Relaxed point defects in Ag5GeO4 (P21/c)

Each is one defect in a periodic cell, named by the atoms that it adds and removes. Nearby atoms may have rearranged, and its site needn't be the most stable one. Unless it was free, the lattice is the bulk crystal's, which may come from another functional.

Cd in place of one Ag atom (Ag39CdGe8O32, charge -1), loosely relaxed in r2SCAN:
80
Lattice="-6.1898 0 9.1359 6.6758 0 9.1607 -6.4328 9.8925 -0.0124" pbc="T T T"
Ag -4.518 6.435 1.073
O -1.604 3.459 1.329
O 0.087 0.669 2
Ge -3.116 3.777 2.247
Ge -6.42 8.807 2.339
O -3.111 5.545 2.513
O -4.976 8.388 3.284
Ag 1.679 1.341 3.551
Ag -2.281 0.767 3.783
O -3.063 2.858 3.762
Ag -1.297 6.086 3.876
Ag -4.946 6.225 4.011
Ag -1.203 3.653 5.074
Ag -4.868 3.83 5.262
O -3.109 6.997 5.404
Ag -4.007 9.06 5.415
Ag -7.937 8.542 5.684
O -1.184 1.5 5.84
O 1.773 1.417 5.899
O -4.734 1.582 5.897
Ag -6.401 6.028 6.326
Ag 0.05 5.828 6.366
O -3.031 4.304 6.598
Ge 0.259 1.05 6.776
Ge -3.07 6.06 6.916
O -6.15 9.175 6.992
Ag -2.917 0.783 7.205
Ag 3.515 0.963 7.425
O -4.58 6.338 7.84
O -1.609 6.486 7.835
O -8.085 6.399 7.868
Ag -1.609 3.453 8.029
O 0.24 1.962 8.32
Ag 1.235 4.014 8.337
Ag -5.273 4.179 8.269
Ag -10.823 8.641 8.334
O -6.051 2.059 8.401
Ag -4.425 8.678 8.435
Ag -8.077 8.637 8.568
Ag -1.614 8.655 8.568
Cd -4.373 1.26 9.726
Ag 2.089 1.188 9.753
Ag 4.88 1.147 9.91
Ag -1.555 1.215 9.862
Ag -0.707 5.816 9.949
O -6.261 7.835 9.916
Ag -7.276 5.778 9.992
O 0.272 7.866 9.977
Ag -4.441 6.343 10.201
O -4.252 3.422 10.367
O -1.308 3.576 10.37
O 2.104 3.369 10.478
Ag -3.042 8.855 10.891
Ag -9.453 9.139 11.063
O 0.277 0.604 11.188
Ge -2.801 3.886 11.31
Ge -6.196 8.731 11.457
O -2.845 5.653 11.553
Ag -5.941 3.959 11.883
Ag 0.445 4.041 11.937
O -7.666 8.344 12.389
O -4.722 8.315 12.361
O -1.259 8.526 12.4
Ag 1.439 1.393 12.872
O -2.774 3.024 12.86
Ag -1.68 0.936 13.006
Ag -1.076 6.206 13.007
Ag -4.693 6.128 13.159
Ag -0.98 3.797 14.275
Ag -4.603 3.705 14.393
O -2.899 6.819 14.536
Ag -4.073 8.914 14.518
Ag -7.29 8.484 14.653
O -0.998 1.643 15.145
O -2.792 4.194 15.792
Ge 0.483 1.188 16.006
Ge -2.854 5.958 16.089
O -6.017 9.315 16.263
O -4.353 6.238 17.034
Ag -1.499 3.513 17.407

Cd in place of one Ag atom (Ag39CdGe8O32, atomic moments summing to 0.7 μB), relaxed in r2SCAN:
80
Lattice="-6.1898 0 9.1359 6.6758 0 9.1607 -6.4328 9.8925 -0.0124" pbc="T T T"
Ag -4.594 6.388 1.105
O -1.587 3.516 1.291
O 0.026 0.661 2.066
Ge -3.085 3.807 2.226
Ge -6.431 8.794 2.36
O -3.12 5.568 2.521
O -4.981 8.376 3.295
Ag 1.605 1.405 3.474
Ag -2.105 0.821 3.723
O -3.038 2.872 3.745
Ag -1.32 6.11 3.886
Ag -4.962 6.205 4.048
Ag -1.212 3.68 5.105
Ag -4.862 3.772 5.267
O -3.132 6.987 5.409
Ag -3.998 9.064 5.385
Ag -7.716 8.47 5.622
O 1.755 1.376 5.861
O -4.66 1.459 5.912
O -1.23 1.503 5.919
Ag 0.055 5.837 6.383
Ag -6.403 5.907 6.381
O -3.047 4.287 6.644
Ge 0.271 1.091 6.806
Ge -3.087 6.058 6.925
O -6.241 9.234 7.125
Cd -2.916 0.933 7.242
Ag 3.537 0.957 7.379
O -1.622 6.478 7.841
O -4.588 6.351 7.855
O -8.092 6.495 7.853
Ag -1.521 3.574 8.069
O -6.115 2.072 8.329
O 0.288 2.053 8.311
Ag -5.188 4.142 8.331
Ag 1.306 4.105 8.381
Ag -10.845 8.679 8.445
Ag -4.416 8.678 8.433
Ag -8.072 8.677 8.593
Ag -1.612 8.657 8.573
Ag -4.315 1.238 9.691
Ag 2.101 1.205 9.72
Ag -1.527 1.233 9.836
Ag 4.913 1.187 9.851
Ag -7.23 5.767 9.957
Ag -0.758 5.815 9.969
O -6.269 7.825 9.954
O 0.238 7.858 9.996
Ag -4.394 6.371 10.22
O -4.273 3.423 10.413
O -1.318 3.544 10.421
O 2.125 3.377 10.479
Ag -3.038 8.919 10.909
Ag -9.474 9.016 10.998
O 0.253 0.624 11.212
Ge -2.821 3.859 11.342
Ge -6.205 8.75 11.477
O -2.852 5.623 11.616
Ag -5.968 3.977 11.9
Ag 0.455 4.038 11.935
O -4.725 8.323 12.365
O -7.68 8.414 12.43
O -1.267 8.487 12.428
Ag 1.699 1.427 12.702
Ag -1.75 0.882 12.919
O -2.787 2.953 12.878
Ag -1.085 6.161 13.037
Ag -4.709 6.148 13.171
Ag -0.983 3.735 14.275
Ag -4.605 3.712 14.396
Ag -3.933 9.003 14.448
O -2.905 6.947 14.552
Ag -7.269 8.46 14.682
O -0.959 1.557 15.046
O -2.838 4.283 15.812
Ge 0.49 1.138 15.973
Ge -2.869 6.05 16.09
O -5.962 9.271 16.266
O -4.362 6.365 17.023
Ag -1.351 3.523 17.249

Cd in place of one Ag atom (Ag39CdGe8O32, charge +1), relaxed in r2SCAN:
80
Lattice="-6.1898 0 9.1359 6.6758 0 9.1607 -6.4328 9.8925 -0.0124" pbc="T T T"
Ag -4.605 6.34 1.061
O -1.576 3.493 1.263
O 0.164 0.619 1.915
Ge -3.069 3.815 2.21
Ge -6.397 8.76 2.317
O -3.081 5.581 2.485
O -4.938 8.366 3.247
Ag -2.103 0.846 3.731
Ag 1.13 1.404 3.718
O -3.012 2.878 3.724
Ag -1.337 6.165 3.901
Ag -4.945 6.182 3.993
Ag -1.186 3.697 5.094
Ag -4.828 3.749 5.242
O -3.144 6.99 5.426
Ag -4.117 9.012 5.426
Ag -7.63 8.479 5.598
O -4.662 1.347 5.812
O 1.747 1.386 5.861
O -1.198 1.519 5.885
Ag -6.383 5.922 6.308
Ag 0.044 5.862 6.384
O -3.044 4.28 6.607
Ge 0.259 1.113 6.823
Ge -3.104 6.035 6.937
O -6.217 9.249 7.133
Ag -2.878 0.934 7.327
Ag 3.573 0.903 7.35
O -8.049 6.518 7.803
O -1.641 6.469 7.85
O -4.609 6.313 7.87
Ag -1.556 3.521 8.043
O -6.015 2.07 8.281
O 0.31 2.084 8.315
Ag 1.298 4.121 8.338
Ag -5.301 4.174 8.291
Ag -10.844 8.664 8.41
Ag -4.417 8.658 8.463
Ag -1.623 8.631 8.626
Ag -8.034 8.665 8.585
Ag 2.123 1.219 9.681
Cd -4.393 1.282 9.652
Ag -1.524 1.207 9.827
Ag 4.91 1.173 9.857
Ag -0.796 5.746 9.939
Ag -7.257 5.807 9.947
O -6.269 7.834 10.019
O 0.22 7.792 9.984
Ag -4.409 6.364 10.247
O -4.291 3.337 10.438
O 2.147 3.399 10.449
O -1.35 3.49 10.424
Ag -9.471 8.923 10.902
Ag -3.075 8.932 10.95
O 0.281 0.662 11.139
Ge -2.837 3.797 11.369
Ge -6.216 8.813 11.514
O -2.889 5.563 11.637
Ag 0.457 4.022 11.895
Ag -5.96 4.065 11.879
O -4.755 8.392 12.433
O -1.225 8.578 12.422
O -7.72 8.577 12.462
Ag 1.687 1.45 12.656
Ag -1.968 0.84 12.909
O -2.797 2.877 12.891
Ag -1.094 6.159 12.99
Ag -4.727 6.218 13.174
Ag -0.941 3.716 14.233
Ag -4.562 3.77 14.375
O -2.881 7.034 14.527
Ag -3.837 9.046 14.551
Ag -7.427 8.459 14.805
O -0.958 1.573 15.054
O -2.746 4.326 15.689
Ge 0.512 1.124 15.929
Ge -2.823 6.08 16.037
O -5.987 9.268 16.293
O -4.323 6.344 16.978
Ag -1.595 3.544 17.366
